Relaxed point defects in LiSiGaTeSe3 (P1)

Each is one defect in a periodic cell, named by the atoms that it adds and removes. Nearby atoms may have rearranged, and its site needn't be the most stable one. Unless it was free, the lattice is the bulk crystal's, which may come from another functional.

Li in place of one Se atom (Ga7Li8Se20Si7Te7, charge -1), relaxed in r2SCAN+rVV10:
49
Lattice="-3.1895 -8.6648 5.1828 -9.0647 2.8791 5.186 -5.6231 0.0297 -10.3647" pbc="T T T"
Se -7.172 -4.41 -6.637
Se -10.276 -1.14 -6.376
Li -8.8 -2.961 -5.331
Li -8.739 -8.591 -5.089
Si -5.625 0.139 -5.099
Si -11.606 0.178 -5.047
Te -6.95 -6.951 -3.68
Se -10.363 -4.249 -3.744
Te -7.126 -1.364 -3.748
Se -10.307 1.541 -3.738
Te -12.979 -1.301 -3.575
Li -5.307 -3.493 -2.789
Ga -8.814 -5.654 -2.496
Ga -2.809 0.103 -2.497
Ga -14.867 0.159 -2.46
Ga -8.838 0.145 -2.415
Se -4.167 -1.531 -1.258
Se -10.17 -7.227 -1.219
Se -7.435 -4.121 -1.167
Se -10.139 -1.522 -1.227
Se -13.426 -3.96 -1.127
Se -13.384 1.593 -1.128
Li -5.93 -5.956 -0.082
Li -5.881 -0.013 -0.009
Li -11.868 -5.636 0.052
Si -8.757 -2.737 0.143
Si -2.751 -2.739 0.141
Si -14.652 -2.309 0.106
Li -12.097 -0.398 0.151
Se -7.496 -1.335 1.439
Se -7.584 -7.184 1.468
Te -4.305 -4.228 1.455
Se -1.661 -1.267 1.513
Te -10.196 1.454 1.452
Te -10.191 -4.093 1.618
Ga -12.079 -2.274 2.574
Ga -6.014 -2.744 2.734
Se -7.362 -4.383 3.943
Se -13.163 -4.332 3.887
Se -10.581 -7.005 3.964
Se -4.661 -6.981 3.978
Se -7.334 1.41 3.983
Se -10.384 -1.108 4.167
Si -11.955 -5.656 5.239
Si -6.003 -5.644 5.282
Li -9.092 -2.955 5.285
Te -7.421 -7.1 6.748
Se -10.737 -4.33 6.666
Ga -9.156 -5.574 8.023

Li in place of one Se atom (Ga7Li8Se20Si7Te7, charge +2, atomic moments summing to 0.6 μB), relaxed in r2SCAN+rVV10:
49
Lattice="-3.1895 -8.6648 5.1828 -9.0647 2.8791 5.186 -5.6231 0.0297 -10.3647" pbc="T T T"
Se -6.998 -1.067 -8.92
Se -7.062 -4.265 -6.497
Se -10.135 -1.015 -6.404
Se -4.266 -1.123 -6.313
Li -8.817 -2.902 -5.197
Si -11.582 0.212 -5.116
Si -5.64 0.022 -4.884
Te -13.041 -1.322 -3.779
Se -10.324 -4.269 -3.674
Se -10.415 1.543 -3.657
Te -7.005 -7.064 -3.564
Te -7.173 -1.462 -3.535
Ga -14.699 0.223 -2.486
Ga -8.923 0.12 -2.389
Ga -8.905 -5.739 -2.35
Ga -2.776 -0.137 -1.912
Li -5.657 -3.095 -1.758
Se -13.363 -3.955 -1.16
Se -10.207 -1.609 -1.246
Se -10.195 -7.312 -0.986
Se -7.614 -4.346 -0.791
Si -2.601 -2.049 -0.222
Li -17.653 -5.579 -0.072
Li -11.888 -0.095 -0.12
Li -11.944 -5.729 0.147
Si -14.819 -2.667 0.07
Li -6.102 0.224 0.082
Si -8.883 -2.72 0.25
Li -5.972 -5.978 0.753
Te -4.34 -3.526 0.823
Se -13.475 -1.322 1.432
Se -7.655 -1.233 1.483
Te -10.279 1.526 1.456
Te -10.238 -4.18 1.781
Se -7.629 -7.539 1.929
Ga -5.917 -2.483 2.649
Ga -12.018 -2.647 2.864
Se -4.519 -6.891 3.799
Se -7.096 -4.308 3.762
Se -10.54 -0.829 3.761
Se -10.715 -6.908 3.937
Se -7.237 1.493 3.851
Se -13.379 -4.228 4.187
Li -9.036 -2.922 4.851
Si -5.83 -5.602 5.182
Si -11.905 -5.553 5.334
Te -7.279 -7.104 6.596
Se -10.572 -4.195 6.574
Ga -9.018 -5.568 7.859

Li in place of one Te atom (Ga7Li8Se21Si7Te6, charge +1), relaxed in r2SCAN+rVV10:
49
Lattice="-3.1895 -8.6648 5.1828 -9.0647 2.8791 5.186 -5.6231 0.0297 -10.3647" pbc="T T T"
Li -5.71 -0.006 -10.236
Se -10.397 -1.192 -6.526
Se -7.195 -4.223 -6.429
Li -8.826 -2.669 -5.266
Si -5.381 0.305 -5.296
Si -11.652 0.036 -5.095
Si -6.326 -5.288 -4.606
Se -10.041 1.368 -4.081
Te -6.874 -1.179 -3.908
Se -10.285 -4.11 -3.711
Te -13.03 -1.438 -3.564
Ga -8.25 -5.297 -2.947
Ga -14.781 0.148 -2.473
Ga -8.601 0.172 -2.491
Ga -2.868 0.228 -2.371
Se -9.536 -7.104 -1.767
Se -7.267 -3.778 -1.296
Se -10.068 -1.359 -1.341
Se -13.198 1.648 -1.32
Se -4.286 -1.316 -1.127
Li -11.681 -5.917 -0.782
Li -5.976 -5.64 -0.109
Se -14.501 -4.395 -0.104
Si -8.808 -2.712 0.002
Li -11.92 -0.132 0.015
Si -2.953 -2.732 0.087
Li -5.945 0.106 0.322
Te -10.361 -4.273 1.223
Se -7.462 -7.037 1.384
Te -4.332 -4.262 1.509
Se -7.704 -1.401 1.515
Se -1.688 -1.406 1.487
Se -13.643 -1.268 1.603
Te -10.241 1.536 1.567
Li -14.789 -5.649 2.187
Ga -12.006 -2.745 2.598
Ga -6.161 -2.837 2.694
Se -13.34 -4.33 3.921
Se -10.679 -1.172 3.933
Se -10.562 -6.867 4.03
Se -7.474 -4.414 3.997
Se -7.55 1.212 4.046
Se -4.706 -6.886 4.158
Li -9.201 -2.896 5.201
Si -12.021 -5.649 5.308
Si -6.034 -5.49 5.408
Se -10.881 -4.216 6.711
Te -7.437 -6.838 7.074
Ga -9.53 -5.606 8.163

Li in place of one Te atom (Ga7Li8Se21Si7Te6, charge +3), relaxed in r2SCAN+rVV10:
49
Lattice="-3.1895 -8.6648 5.1828 -9.0647 2.8791 5.186 -5.6231 0.0297 -10.3647" pbc="T T T"
Se -6.972 -4.295 -6.612
Se -4.264 -1.03 -6.494
Se -10.229 -1.224 -6.395
Li -8.716 -2.893 -5.195
Si -5.591 0.257 -5.102
Si -11.543 0.019 -5.045
Se -10.509 -4.094 -3.75
Se -10.161 1.383 -3.821
Te -6.946 -1.336 -3.737
Te -13.062 -1.336 -3.506
Ga -14.79 0.377 -2.612
Ga -8.632 0.119 -2.398
Ga -2.951 0.223 -2.41
Ga -9.315 -5.233 -2.067
Se -10.172 -7.312 -1.414
Se -7.433 -4.036 -1.282
Se -4.299 -1.462 -1.253
Se -10.07 -1.434 -1.254
Se -14.156 -4.461 -0.398
Si -14.289 -2.268 -0.36
Li -11.918 -5.843 -0.194
Li -11.787 0.122 -0.133
Li -5.985 -5.705 0.081
Si -8.737 -2.684 0.102
Si -2.924 -2.715 0.073
Li -5.93 0.055 0.058
Te -10.22 -4.241 1.396
Se -1.707 -1.251 1.366
Se -13.424 -1.212 1.392
Se -7.636 -7.033 1.473
Se -7.542 -1.353 1.483
Te -4.236 -4.233 1.577
Te -10.224 1.61 1.558
Li -14.861 -5.476 2.306
Ga -11.861 -2.675 2.656
Ga -6.051 -2.779 2.758
Se -13.306 -4.201 3.935
Se -10.584 -6.845 3.986
Se -4.762 -6.842 4.026
Se -7.491 -4.334 3.957
Se -10.566 -1.112 3.97
Se -7.394 1.181 4.034
Li -9.373 2.604 4.72
Si -11.999 -5.596 5.277
Si -6.156 -5.572 5.322
Li -9.174 -2.883 5.253
Se -10.804 -4.249 6.713
Te -7.451 -7.067 6.86
Ga -9.393 -5.754 7.951

Li in place of one Te atom (Ga7Li8Se21Si7Te6, charge -1), relaxed in r2SCAN+rVV10:
49
Lattice="-3.1895 -8.6648 5.1828 -9.0647 2.8791 5.186 -5.6231 0.0297 -10.3647" pbc="T T T"
Se -4.357 -1.063 -6.471
Se -10.371 -1.035 -6.394
Se -7.014 -4.446 -6.231
Li -8.84 -2.918 -5.199
Si -5.736 0.199 -5.085
Si -11.697 0.289 -5.077
Li -8.892 -8.373 -4.802
Se -10.308 1.598 -3.79
Se -10.35 -4.348 -3.72
Te -7.045 -1.373 -3.623
Te -12.998 -1.281 -3.631
Ga -8.594 -6.076 -2.806
Ga -8.808 0.163 -2.479
Ga -2.883 0.132 -2.431
Ga -14.834 0.056 -2.33
Se -13.306 -3.931 -1.431
Se -7.512 -4.127 -1.307
Se -10.156 -1.455 -1.288
Se -10.284 -7.242 -1.167
Se -4.221 -1.506 -1.221
Li -11.917 -5.64 -0.155
Li -11.918 0.02 -0.117
Li -5.996 0.007 -0.103
Si -8.768 -2.774 -0.006
Li -6.056 -5.632 0.088
Si -2.862 -2.72 0.155
Si -14.723 -3.039 0.264
Se -13.446 -1.356 1.36
Se -7.571 -1.357 1.379
Se -7.61 -7.158 1.474
Te -10.219 -4.185 1.492
Te -10.214 1.541 1.468
Te -4.257 -4.205 1.628
Se -1.646 -1.404 1.573
Li -15.25 -5.029 2.156
Ga -6.076 -2.691 2.737
Ga -11.91 -2.592 2.679
Se -10.68 -6.861 3.923
Se -7.413 -4.346 3.92
Se -13.35 -4.175 3.949
Se -4.705 -6.961 4.011
Se -10.536 -1.11 4.036
Se -7.403 1.73 4.15
Si -12.036 -5.579 5.246
Li -9.105 -2.889 5.211
Si -6.045 -5.581 5.294
Te -7.506 -7.134 6.643
Se -10.779 -4.233 6.609
Ga -9.143 -5.548 7.901

Li in place of one Te atom (Ga7Li8Se21Si7Te6, charge +2, atomic moments summing to 0.5 μB), loosely relaxed in r2SCAN+rVV10:
49
Lattice="-3.1895 -8.6648 5.1828 -9.0647 2.8791 5.186 -5.6231 0.0297 -10.3647" pbc="T T T"
Se -6.944 -4.251 -6.527
Se -4.264 -1.037 -6.501
Se -10.213 -1.253 -6.41
Li -8.68 -2.903 -5.188
Si -11.536 0.015 -5.076
Si -5.578 0.25 -5.105
Se -10.136 1.38 -3.857
Se -10.489 -4.094 -3.747
Te -6.934 -1.33 -3.72
Te -12.989 -1.338 -3.483
Ga -14.815 0.311 -2.587
Ga -8.64 0.127 -2.401
Ga -2.941 0.232 -2.413
Ga -9.316 -5.256 -2.066
Se -10.189 -7.315 -1.389
Se -7.446 -4.038 -1.29
Se -10.078 -1.408 -1.225
Se -4.286 -1.431 -1.236
Si -14.025 -2.233 -0.593
Li -12.071 -5.751 -0.308
Se -14.365 -4.471 -0.306
Li -5.965 -5.714 0.03
Li -11.88 0.077 -0.001
Si -8.757 -2.701 0.102
Si -2.906 -2.709 0.063
Li -5.935 0.055 0.101
Se -1.655 -1.263 1.331
Te -10.277 -4.248 1.357
Se -7.616 -7.026 1.456
Te -4.246 -4.232 1.538
Se -7.561 -1.374 1.492
Se -13.523 -1.287 1.454
Te -10.214 1.608 1.575
Li -14.863 -5.483 2.259
Ga -11.901 -2.645 2.623
Ga -6.044 -2.794 2.745
Se -13.287 -4.231 3.927
Se -10.58 -6.861 4.007
Se -4.767 -6.829 4.03
Se -7.492 -4.324 3.97
Se -10.567 -1.131 3.972
Se -7.389 1.138 3.976
Li -9.291 2.638 4.723
Si -11.989 -5.593 5.291
Si -6.157 -5.565 5.333
Li -9.152 -2.846 5.302
Se -10.798 -4.237 6.715
Te -7.459 -7.038 6.882
Ga -9.39 -5.709 8.021

Li in place of one Ga atom (Ga6Li8Se21Si7Te7, charge -1, atomic moments summing to 0.6 μB), relaxed in r2SCAN+rVV10:
49
Lattice="-3.1895 -8.6648 5.1828 -9.0647 2.8791 5.186 -5.6231 0.0297 -10.3647" pbc="T T T"
Se -7.084 -4.35 -6.506
Se -10.267 -1.146 -6.378
Se -4.311 -1.108 -6.377
Li -8.751 -2.884 -5.213
Si -11.608 0.172 -5.071
Si -5.653 0.191 -5.054
Te -7.095 -7.082 -3.693
Se -10.363 -4.22 -3.722
Se -10.354 1.521 -3.712
Te -13.025 -1.303 -3.626
Te -7.044 -1.35 -3.647
Ga -8.826 -5.613 -2.441
Ga -8.818 0.125 -2.437
Ga -14.792 0.216 -2.424
Ga -2.891 0.156 -2.416
Se -10.201 -7.196 -1.194
Se -7.425 -4.064 -1.204
Se -13.435 -4.014 -1.182
Se -10.142 -1.52 -1.216
Se -4.222 -1.434 -1.179
Li -5.918 -5.868 -0.061
Li -11.941 -0.077 -0.023
Li -5.939 0.005 0.04
Li -0.018 -0.018 0.015
Li -11.921 -5.686 0.079
Si -8.782 -2.786 0.137
Si -2.786 -2.679 0.116
Si -14.761 -2.624 0.108
Se -13.54 -1.324 1.407
Se -7.598 -7.107 1.485
Te -4.242 -4.228 1.478
Se -7.535 -1.379 1.461
Se -1.651 -1.275 1.543
Te -10.199 -4.199 1.613
Te -10.218 1.476 1.59
Ga -5.993 -2.755 2.718
Li -12.132 -2.615 2.972
Se -7.322 1.42 3.942
Se -10.632 -6.994 4.015
Se -4.669 -6.933 3.976
Se -13.366 -4.56 3.952
Se -7.35 -4.346 3.973
Se -10.517 -0.996 3.985
Li -9.165 -2.836 5.126
Si -12.009 -5.671 5.3
Si -5.994 -5.615 5.301
Se -10.734 -4.281 6.618
Te -7.407 -7.108 6.734
Ga -9.172 -5.593 7.927

Li in place of one Si atom (Ga7Li8Se21Si6Te7, charge -2, atomic moments summing to 0.6 μB), relaxed in r2SCAN+rVV10:
49
Lattice="-3.1895 -8.6648 5.1828 -9.0647 2.8791 5.186 -5.6231 0.0297 -10.3647" pbc="T T T"
Se -7.232 -4.231 -6.449
Se -4.396 -1.078 -6.408
Se -10.279 -1.157 -6.315
Li -8.781 -2.872 -5.133
Si -11.659 0.148 -5.018
Si -5.699 0.203 -5.028
Se -10.418 -4.286 -3.709
Se -10.386 1.514 -3.676
Te -7.188 -7.181 -3.556
Te -7.032 -1.348 -3.57
Te -13.037 -1.303 -3.511
Ga -2.823 0.203 -2.476
Ga -8.952 -5.723 -2.412
Ga -8.845 0.138 -2.419
Ga -14.937 0.158 -2.364
Se -4.146 -1.412 -1.257
Se -13.347 -4.199 -1.193
Se -7.553 -4.063 -1.246
Se -10.19 -1.464 -1.186
Se -10.337 -7.223 -1.078
Li -5.986 -5.777 -0.18
Li -5.957 -0.043 -0.097
Li -14.647 -2.617 0.041
Li -11.991 -0.012 0.04
Li -11.976 -5.697 0.131
Si -8.82 -2.746 0.121
Si -2.804 -2.659 0.104
Se -7.563 -7.086 1.428
Te -4.315 -4.18 1.41
Se -7.526 -1.364 1.423
Se -1.579 -1.266 1.41
Te -10.186 1.555 1.478
Te -10.194 -4.175 1.62
Se -13.451 -1.236 1.593
Ga -6.006 -2.732 2.742
Ga -11.935 -2.532 2.722
Se -4.625 -6.874 3.912
Se -13.208 -4.304 3.933
Se -7.322 1.355 3.934
Se -10.626 -6.954 3.969
Se -7.367 -4.346 3.964
Se -10.474 -1.134 4.104
Si -6.014 -5.654 5.273
Si -11.922 -5.594 5.292
Li -9.07 -2.903 5.316
Te -7.426 -7.231 6.597
Se -10.65 -4.327 6.692
Ga -9.032 -5.692 7.975
Li -12.206 -5.765 10.313

Ga in place of one Se atom (Ga8Li7Se20Si7Te7, charge +1), relaxed in r2SCAN+rVV10:
49
Lattice="-3.1895 -8.6648 5.1828 -9.0647 2.8791 5.186 -5.6231 0.0297 -10.3647" pbc="T T T"
Se -7.355 -1 -8.578
Se -10.344 -1.117 -6.374
Se -7 -4.353 -6.341
Li -8.763 -2.855 -5.211
Si -11.786 0.188 -5.222
Si -5.619 0.188 -5.079
Li -8.781 -8.604 -4.99
Te -13.761 -1.269 -4.312
Se -10.32 -4.198 -3.708
Te -7.034 -1.33 -3.663
Te -7 -7.051 -3.571
Se -10.617 1.348 -3.625
Ga -8.895 0.041 -2.451
Ga -8.768 -5.541 -2.398
Ga -2.858 0.237 -2.403
Ga -14.914 0.274 -2.395
Se -10.144 -7.126 -1.158
Se -7.397 -3.959 -1.158
Se -13.284 -3.911 -1.175
Se -10.235 -1.552 -1.207
Se -4.247 -1.319 -1.167
Se -7.515 1.624 -1.186
Se -13.356 1.7 -1.21
Li -5.872 -5.721 -0.019
Li -11.923 -0.04 0.014
Li -12.117 -5.853 0.1
Si -8.836 -2.768 0.141
Li -6.015 0.039 0.125
Si -14.64 -2.668 0.197
Si -2.785 -2.34 0.25
Se -7.526 -7.104 1.409
Te -10.197 -4.351 1.545
Te -4.101 -4.112 1.495
Se -13.379 -1.357 1.618
Se -7.663 -1.393 1.566
Te -10.275 1.48 1.594
Ga -5.972 -2.743 2.674
Ga -11.763 -2.74 2.864
Se -7.14 -4.511 3.829
Se -7.323 1.63 3.862
Se -4.512 -6.99 3.995
Se -13.252 -4.394 3.983
Ga -10.453 -1.04 4.314
Li -9.405 -3.807 4.362
Si -11.987 -5.712 5.346
Si -5.839 -5.658 5.299
Se -10.683 -4.234 6.531
Te -7.379 -7.041 6.721
Ga -9.052 -5.443 7.895

Ga in place of one Se atom (Ga8Li7Se20Si7Te7, charge +3), relaxed in r2SCAN+rVV10:
49
Lattice="-3.1895 -8.6648 5.1828 -9.0647 2.8791 5.186 -5.6231 0.0297 -10.3647" pbc="T T T"
Se -4.369 -1.123 -6.545
Se -7.144 -4.25 -6.406
Se -10.206 -1.154 -6.319
Li -8.799 -2.867 -5.053
Si -5.543 0.184 -5.116
Si -11.564 0.189 -5.047
Se -10.254 1.529 -3.719
Te -7.026 -7.074 -3.623
Se -10.385 -4.171 -3.576
Te -13.039 -1.258 -3.627
Te -6.918 -1.315 -3.571
Ga -14.939 0.205 -2.588
Ga -8.83 -5.642 -2.477
Ga -8.76 0.221 -2.35
Ga -5.146 -2.66 -1.814
Se -10.164 -7.224 -1.167
Se -13.407 -3.889 -1.168
Se -10.072 -1.454 -1.207
Se -7.351 -4.035 -1.107
Li -11.86 0.11 -0.181
Li -11.948 -5.712 -0.051
Li -5.991 -5.865 -0.012
Si -3.116 -2.961 0.02
Si -14.839 -2.627 0.079
Si -8.731 -2.657 0.186
Li -6.166 0.354 0.409
Se -1.942 -1.411 1.275
Se -13.366 -1.326 1.422
Se -7.632 -7.073 1.548
Te -10.126 -4.267 1.495
Te -10.174 1.584 1.541
Te -4.343 -4.392 1.624
Se -7.515 -1.36 1.594
Ga -5.657 -7.99 2.423
Ga -11.887 -2.837 2.73
Ga -5.991 -2.771 2.874
Se -13.299 -4.393 3.927
Se -10.656 -1.138 3.913
Se -10.539 -6.864 3.991
Se -7.383 -4.391 4.024
Se -7.272 1.449 3.978
Se -4.526 -6.821 4.135
Li -9.092 -2.859 5.196
Li -9.09 2.751 5.247
Si -11.895 -5.569 5.298
Si -5.999 -5.547 5.395
Se -10.696 -4.211 6.679
Te -7.312 -7.094 6.852
Ga -9.128 -5.556 7.981

Ga in place of one Se atom (Ga8Li7Se20Si7Te7, charge +5), loosely relaxed in r2SCAN+rVV10:
49
Lattice="-3.1895 -8.6648 5.1828 -9.0647 2.8791 5.186 -5.6231 0.0297 -10.3647" pbc="T T T"
Se -7.366 -0.971 -8.665
Se -7.084 -4.401 -6.488
Se -10.247 -1.129 -6.351
Li -8.733 -2.937 -5.146
Si -5.641 0.098 -5.05
Si -11.614 0.162 -5.121
Li -8.786 -8.517 -5.008
Te -7.053 -7.035 -3.56
Se -10.351 -4.192 -3.648
Te -7.006 -1.441 -3.618
Se -10.533 1.343 -3.543
Ga -8.831 -0.022 -2.428
Ga -14.974 0.267 -2.377
Ga -8.822 -5.544 -2.326
Ga -2.892 0.252 -2.268
Se -13.272 -3.824 -1.199
Se -10.293 -1.511 -1.173
Se -4.254 -1.518 -1.235
Se -13.369 1.649 -1.24
Se -7.473 1.621 -1.207
Se -10.158 -7.208 -1.136
Se -7.499 -3.939 -1.018
Li -12.088 -5.918 0.018
Li -6.007 -5.729 0.045
Li -12.063 -0.178 0.038
Li -5.898 0.111 0.016
Si -14.769 -2.673 0.115
Si -8.991 -2.739 0.186
Si -3.216 -2.203 0.585
Se -7.554 -7.201 1.464
Se -7.484 -1.406 1.518
Te -4.129 -4.228 1.572
Se -13.566 -1.429 1.663
Te -10.315 1.376 1.651
Te -10.184 -4.313 1.792
Ga -12.466 -3.376 2.461
Ga -5.942 -2.821 2.896
Ga -8.57 0.115 3.195
Se -7.216 -4.542 3.908
Se -4.52 -6.956 3.991
Se -7.068 1.829 4.017
Se -13.56 -4.691 4.137
Li -9.412 -3.619 4.589
Si -11.951 -5.8 5.351
Si -5.838 -5.654 5.355
Te -8.271 -1.063 5.689
Se -10.831 -4.233 6.588
Te -7.363 -7.065 6.754
Ga -8.939 -5.28 7.706

Ga in place of one Se atom (Ga8Li7Se20Si7Te7, charge -1), relaxed in r2SCAN+rVV10:
49
Lattice="-3.1895 -8.6648 5.1828 -9.0647 2.8791 5.186 -5.6231 0.0297 -10.3647" pbc="T T T"
Se -7.036 -4.304 -6.424
Se -10.249 -1.238 -6.39
Li -8.686 -2.846 -5.076
Si -11.537 0.125 -5.084
Si -5.53 0.259 -5.125
Se -10.225 1.466 -3.765
Te -7.066 -7.094 -3.696
Se -10.379 -4.236 -3.692
Te -12.985 -1.323 -3.648
Te -6.813 -1.293 -3.589
Ga -8.82 -5.612 -2.455
Ga -14.769 0.211 -2.486
Ga -8.678 0.131 -2.414
Ga -3.109 0.16 -2.309
Se -10.163 -7.293 -1.321
Se -7.446 -3.984 -1.252
Se -13.413 -4.026 -1.223
Se -10.103 -1.447 -1.222
Se -13.325 1.734 -1.245
Ga -4.751 -0.995 -0.818
Li -11.925 -5.836 -0.147
Li -5.871 -5.687 -0.133
Li -0.056 -0.027 -0.06
Si -3.059 -2.695 0.006
Li -11.81 0.065 -0.001
Si -8.821 -2.779 0.129
Si -14.739 -2.683 0.086
Li -6.492 0.272 0.596
Se -7.472 -6.979 1.252
Te -10.251 -4.347 1.446
Se -13.42 -1.369 1.421
Se -1.635 -1.42 1.378
Te -4.228 -4.338 1.572
Te -10.215 1.639 1.591
Se -7.759 -1.528 1.719
Ga -6.015 -2.889 2.748
Ga -11.913 -2.787 2.709
Se -13.319 -4.378 3.888
Se -7.279 1.373 3.944
Se -10.587 -6.897 4.032
Se -4.659 -6.91 3.956
Se -7.392 -4.42 4.037
Se -10.652 -1.18 3.961
Li -9.107 -2.843 5.151
Si -5.958 -5.657 5.297
Si -12.001 -5.6 5.299
Se -10.676 -4.251 6.621
Te -7.35 -7.172 6.767
Ga -9.155 -5.64 7.898

Ga in place of one Se atom (Ga8Li7Se20Si7Te7, charge -3), loosely relaxed in r2SCAN+rVV10:
49
Lattice="-3.1895 -8.6648 5.1828 -9.0647 2.8791 5.186 -5.6231 0.0297 -10.3647" pbc="T T T"
Se -7.141 -1.285 -8.841
Se -6.911 -4.382 -6.463
Se -10.304 -1.145 -6.421
Se -4.251 -1.148 -6.316
Li -8.771 -3 -5.425
Li -8.761 -8.538 -5.151
Si -11.614 0.171 -5.09
Si -5.62 0.266 -5.135
Te -6.938 -6.962 -3.75
Se -10.374 -4.274 -3.828
Te -7.142 -1.27 -3.832
Se -10.334 1.579 -3.812
Te -12.905 -1.296 -3.551
Se -4.42 -3.596 -2.863
Ga -8.745 -5.577 -2.543
Ga -8.839 0.188 -2.503
Ga -14.733 0.205 -2.392
Ga -3.152 -0.043 -2.3
Se -10.149 -7.181 -1.351
Se -13.43 -4.273 -1.433
Se -7.512 -3.941 -1.19
Se -10.203 -1.379 -1.227
Ga -4.63 -1.698 -1.123
Li -11.917 -5.759 -0.14
Li -5.911 -5.686 0.006
Li -6.255 -0.063 -0.024
Si -8.894 -2.682 0.119
Si -2.804 -2.685 0.149
Si -14.3 -2.573 0.055
Li -12.087 -0.08 0.275
Se -7.594 -7.044 1.361
Te -10.467 -4.046 1.486
Te -10.228 1.566 1.492
Se -7.7 -1.384 1.58
Te -4.181 -4.259 1.696
Ga -6.05 -2.784 2.696
Ga -11.926 -2.395 2.98
Se -4.713 -7.016 3.891
Se -10.623 -6.915 3.879
Se -13.256 -4.265 3.938
Se -7.411 1.322 3.945
Se -7.402 -4.376 3.969
Se -10.336 -1.255 4.34
Si -12.006 -5.662 5.245
Si -5.993 -5.71 5.202
Li -8.963 -3.026 5.453
Te -7.433 -7.318 6.51
Se -10.702 -4.397 6.63
Ga -9.177 -5.859 7.816

Ga in place of one Se atom (Ga8Li7Se20Si7Te7, charge +2, atomic moments summing to 0.6 μB), loosely relaxed in r2SCAN+rVV10:
49
Lattice="-3.1895 -8.6648 5.1828 -9.0647 2.8791 5.186 -5.6231 0.0297 -10.3647" pbc="T T T"
Se -7.322 -1.085 -8.647
Se -10.385 -1.04 -6.375
Se -7.009 -4.237 -6.26
Se -4.24 -1.099 -6.349
Si -11.783 0.299 -5.198
Li -8.815 -2.756 -5.138
Si -5.611 0.219 -5.068
Li -8.822 -8.512 -5.041
Te -13.573 -1.226 -4.056
Se -10.565 1.504 -3.667
Te -7.004 -7.021 -3.591
Se -10.362 -4.156 -3.645
Te -6.996 -1.246 -3.588
Ga -8.898 0.163 -2.493
Ga -8.769 -5.513 -2.437
Ga -2.785 0.18 -2.319
Ga -14.832 0.318 -2.309
Se -10.236 -1.43 -1.263
Se -10.132 -7.128 -1.184
Se -7.412 -3.919 -1.197
Se -13.329 -3.824 -1.22
Se -4.116 -1.521 -1.173
Se -7.516 1.649 -1.087
Li -12.202 -5.847 -0.107
Li -5.845 -5.638 -0.075
Si -8.841 -2.677 0.058
Li -5.969 -0.088 0.098
Li -11.854 0.058 0.092
Si -14.645 -2.608 0.211
Si -2.834 -2.571 0.4
Te -10.313 -4.255 1.341
Se -7.378 -7.139 1.384
Se -7.722 -1.335 1.54
Se -13.37 -1.3 1.637
Te -10.119 1.594 1.624
Te -4.289 -4.145 1.702
Ga -6.138 -2.669 2.79
Ga -11.802 -2.746 2.856
Li -8.783 -5.798 2.969
Se -13.302 -4.36 3.907
Se -7.373 1.699 3.866
Se -4.646 -6.845 4.041
Se -7.39 -4.154 4.235
Ga -10.4 -1.722 4.875
Si -11.983 -5.534 5.321
Si -5.977 -5.549 5.374
Se -10.722 -3.987 6.482
Te -7.481 -7.005 6.748
Ga -9.127 -5.332 7.877

Ga in place of one Se atom (Ga8Li7Se20Si7Te7, charge +4, atomic moments summing to 0.6 μB), loosely relaxed in r2SCAN+rVV10:
49
Lattice="-3.1895 -8.6648 5.1828 -9.0647 2.8791 5.186 -5.6231 0.0297 -10.3647" pbc="T T T"
Se -7.241 -1.064 -8.715
Se -7.126 -4.362 -6.424
Se -4.303 -1.189 -6.382
Se -10.247 -1.122 -6.351
Li -8.788 -8.517 -5.084
Li -8.781 -2.892 -5.092
Si -11.616 0.152 -5.069
Si -5.648 0.128 -5.03
Te -13.52 -1.259 -4.157
Te -7.091 -7.065 -3.565
Se -10.408 -4.202 -3.637
Te -7.008 -1.408 -3.591
Se -10.484 1.415 -3.577
Ga -8.868 -5.575 -2.354
Ga -8.836 0.035 -2.435
Ga -2.856 0.263 -2.352
Ga -14.859 0.19 -2.345
Se -4.176 -1.527 -1.269
Se -13.371 -3.923 -1.18
Se -10.265 -1.501 -1.195
Se -10.193 -7.224 -1.136
Se -7.507 -3.988 -1.084
Li -5.902 0.092 -0.084
Li -12.057 -5.889 0.04
Li -12.018 -0.125 0.012
Li -6.006 -5.713 0.052
Si -14.824 -2.698 0.115
Si -8.916 -2.715 0.15
Si -3.137 -2.23 0.543
Se -7.584 -7.146 1.483
Se -7.466 -1.383 1.461
Te -4.119 -4.21 1.568
Se -13.568 -1.408 1.581
Te -10.311 1.453 1.557
Te -10.149 -4.254 1.766
Ga -12.42 -3.3 2.405
Ga -5.951 -2.785 2.85
Ga -8.877 -0.188 3.358
Se -10.665 -6.988 3.948
Se -7.254 -4.48 3.902
Se -4.557 -6.916 3.982
Se -7.223 1.632 4.017
Se -13.52 -4.587 4.08
Li -9.38 -3.383 4.627
Si -11.956 -5.737 5.318
Si -5.904 -5.64 5.343
Se -10.791 -4.225 6.578
Te -7.401 -7.102 6.723
Ga -9.057 -5.436 7.78
